Relaxed point defects in Ag2GeS3 (Cmc21)

Each is one defect in a periodic cell, named by the atoms that it adds and removes. Nearby atoms may have rearranged, and its site needn't be the most stable one. Unless it was free, the lattice is the bulk crystal's, which may come from another functional.

One Ag vacancy (Ag23Ge12S36), relaxed in r2SCAN:
71
Lattice="11.814 0 0 -5.907 -10.5606 0 -11.814 -21.1212 -12.9017" pbc="T T T"
Ag -4.043 -23.61 -12.864
S -5.955 -27.165 -10.761
S -11.79 -23.673 -10.735
S -5.864 -20.137 -10.722
S -10.025 -19.722 -10.671
S -13.65 -26.842 -10.42
S -9.966 -26.802 -10.395
S -4.045 -23.29 -10.358
S -7.753 -23.245 -10.401
S -1.849 -19.755 -10.416
Ge -11.826 -25.782 -9.872
Ge -5.895 -22.244 -9.855
Ge 0.027 -18.74 -9.921
Ag -7.878 -18.753 -9.754
Ag -4.059 -25.743 -9.717
Ag -7.764 -25.649 -9.669
Ag -1.796 -22.163 -9.683
Ag -9.958 -22.01 -9.719
Ag -4.034 -18.645 -9.641
S -5.903 -22.122 -7.501
S 0.023 -18.594 -7.549
S -5.924 -15.081 -7.518
S -7.75 -18.994 -7.221
S -1.837 -15.455 -7.165
S 1.855 -15.46 -7.189
S -4.056 -11.947 -7.226
S 4.071 -11.928 -7.165
S -4.047 -18.991 -7.138
Ge -5.91 -20.009 -6.622
Ge 0.012 -16.495 -6.64
Ge -5.897 -12.965 -6.637
Ag -9.971 -20.105 -6.458
Ag -4.074 -16.561 -6.458
Ag -1.782 -20.073 -6.424
Ag -7.754 -16.604 -6.447
Ag 1.851 -13.055 -6.445
Ag -1.854 -13.038 -6.416
S 0.011 -16.597 -4.292
S -5.857 -13.077 -4.285
S -0.048 -9.551 -4.273
S -7.743 -16.23 -3.95
S -4.056 -9.16 -3.971
S -4.055 -16.232 -3.946
S -1.869 -12.673 -3.916
S 1.85 -12.683 -3.946
S 4.072 -9.169 -3.924
Ge -5.897 -15.193 -3.401
Ge -0.003 -11.666 -3.384
Ge 5.921 -8.138 -3.358
Ag -1.834 -15.102 -3.236
Ag 1.854 -15.098 -3.208
Ag 4.103 -11.594 -3.202
Ag 1.817 -8.091 -3.214
Ag -4.07 -11.514 -3.067
Ag -1.884 -8.037 -3.056
S 6.05 -8.044 -1.051
S -0.021 -4.517 -1.064
S 0.026 -11.57 -1.048
S 1.868 -8.427 -0.711
S 4.066 -4.883 -0.73
S 7.768 -4.891 -0.707
S 9.97 -1.373 -0.701
S -1.923 -8.564 -0.619
S 1.799 -1.232 -0.6
Ge 0.001 -9.436 -0.183
Ge 5.91 -5.941 -0.206
Ge 0.03 -2.385 -0.186
Ag -1.85 -6.13 -0.053
Ag 4.17 -9.477 -0.043
Ag 1.839 -6 -0.011
Ag 3.958 -2.445 -0.035
